Relaxed structures: Pm-3m SrTl(110) on Fm-3m Cu(110)

3 cells of SrTl(110) on 8 of Cu(110), with [1-11] along [001]; the film is strained by +2.2% and +2.2% in the plane and −0.9% along its normal. The learned potential PET-MAD placed the film on the substrate, for up to three pairs of terminations. DFT then relaxed up to 6 Å on each side of the interface, with the rest of the substrate held and the rest of the film rigid, and the same atoms of each slab alone.

The interface (80 Cu, 15 Sr and 15 Tl atoms), relaxed in r2SCAN+rVV10:
110
Lattice="0 7.1388 0 -10.0957 0 0 0 0 38.4" pbc="T T F"
Cu -8.83 1.783 6.897
Cu -6.306 1.783 6.897
Cu -3.782 1.783 6.897
Cu -1.258 1.783 6.897
Cu -8.83 5.352 6.897
Cu -6.306 5.352 6.897
Cu -3.782 5.352 6.897
Cu -1.258 5.352 6.897
Cu -10.092 3.568 8.033
Cu -7.568 3.568 8.033
Cu -5.044 3.568 8.033
Cu -2.52 3.568 8.033
Cu -10.092 7.137 8.033
Cu -7.568 7.137 8.033
Cu -5.044 7.137 8.033
Cu -2.52 7.137 8.033
Cu -8.829 1.785 9.33
Cu -6.305 1.785 9.33
Cu -3.781 1.785 9.33
Cu -1.257 1.785 9.33
Cu -8.829 5.354 9.33
Cu -6.305 5.354 9.33
Cu -3.781 5.354 9.33
Cu -1.257 5.354 9.33
Cu -10.094 0 10.565
Cu -7.57 0 10.565
Cu -5.046 0 10.565
Cu -2.523 0 10.565
Cu -10.094 3.569 10.565
Cu -7.57 3.569 10.565
Cu -5.046 3.569 10.565
Cu -2.523 3.569 10.565
Cu -8.834 1.785 11.803
Cu -6.31 1.785 11.803
Cu -3.786 1.785 11.803
Cu -1.262 1.785 11.803
Cu -8.834 5.354 11.803
Cu -6.31 5.354 11.803
Cu -3.786 5.354 11.803
Cu -1.262 5.354 11.803
Cu -5.039 0.006 13.066
Cu -2.52 0.002 13.084
Cu -7.575 3.574 13.052
Cu -5.039 3.563 13.065
Cu -2.522 3.567 13.084
Cu -0.009 3.577 13.076
Cu -7.576 7.136 13.053
Cu -0.012 7.133 13.074
Cu -8.85 1.784 14.312
Cu -6.31 1.783 14.329
Cu -8.848 5.355 14.35
Cu -6.301 5.355 14.312
Cu -3.771 1.784 14.365
Cu -1.262 1.792 14.373
Cu -3.777 5.354 14.351
Cu -1.272 5.352 14.371
Cu -7.579 3.566 15.532
Cu -7.577 7.131 15.541
Cu -2.514 0.011 15.63
Cu -5.039 3.573 15.57
Cu -2.519 3.577 15.646
Cu -0.016 3.586 15.614
Cu -5.035 7.126 15.58
Cu -0.019 7.13 15.6
Cu -6.254 1.75 16.845
Cu -8.844 1.778 16.768
Cu -6.367 5.331 16.809
Cu -3.805 1.803 16.93
Cu -1.297 1.817 16.921
Cu -8.848 5.346 16.94
Cu -3.743 5.364 16.856
Cu -1.238 5.374 16.967
Cu -7.549 0.005 17.976
Cu -7.556 3.423 17.952
Cu -5.101 3.675 18.018
Cu -5.095 7.01 18.042
Cu -10.045 0.11 18.081
Cu -10.032 3.55 18.126
Cu -2.557 0.04 18.162
Cu -2.563 3.634 18.215
Tl -8.166 1.597 19.925
Tl -1.213 2.011 19.963
Tl -4.139 5.364 19.97
Sr -4.595 1.791 20.234
Sr -7.44 5.042 20.231
Sr -0.932 5.675 20.307
Tl -2.598 0.478 22.945
Sr -9.431 1.801 22.993
Tl -6.136 3.075 23.061
Sr -2.795 4.048 23.087
Tl -9.327 5.378 23.175
Sr -5.951 6.626 23.186
Tl -7.748 0.556 25.91
Sr -4.383 1.745 25.91
Tl -1.017 2.935 25.91
Sr -7.748 4.125 25.91
Tl -4.383 5.315 25.91
Sr -1.017 6.505 25.91
Sr -9.43 1.742 28.691
Sr -2.7 4.122 28.691
Sr -6.065 6.501 28.691
Tl -2.7 0.551 28.834
Tl -6.065 2.931 28.834
Tl -9.431 5.311 28.834
Tl -7.741 0.559 31.466
Tl -1.011 2.939 31.466
Tl -4.376 5.319 31.466
Sr -4.38 1.748 31.626
Sr -7.745 4.127 31.626
Sr -1.014 6.507 31.626

The strained slab of Pm-3m SrTl(110) alone (15 Sr and 15 Tl atoms), relaxed in r2SCAN+rVV10:
30
Lattice="0 7.1388 0 -10.0957 0 0 0 0 25.6" pbc="T T F"
Sr -4.374 1.762 7.092
Sr -7.737 4.149 7.094
Sr -1.008 6.524 7.09
Tl -7.739 0.583 7.183
Tl -1.006 2.957 7.18
Tl -4.367 5.334 7.187
Tl -2.707 0.55 9.835
Tl -6.07 2.935 9.836
Tl -9.437 5.321 9.836
Sr -9.435 1.755 9.986
Sr -2.702 4.123 9.987
Sr -6.07 6.51 9.985
Tl -7.748 0.562 12.81
Sr -4.382 1.752 12.81
Tl -1.017 2.942 12.81
Sr -7.748 4.131 12.81
Tl -4.382 5.321 12.81
Sr -1.017 6.511 12.81
Sr -9.43 1.749 15.59
Sr -2.699 4.128 15.59
Sr -6.065 6.508 15.59
Tl -2.7 0.558 15.734
Tl -6.065 2.937 15.734
Tl -9.43 5.317 15.734
Tl -7.741 0.566 18.366
Tl -1.01 2.945 18.366
Tl -4.376 5.325 18.366
Sr -4.379 1.754 18.526
Sr -7.744 4.134 18.526
Sr -1.014 6.513 18.526
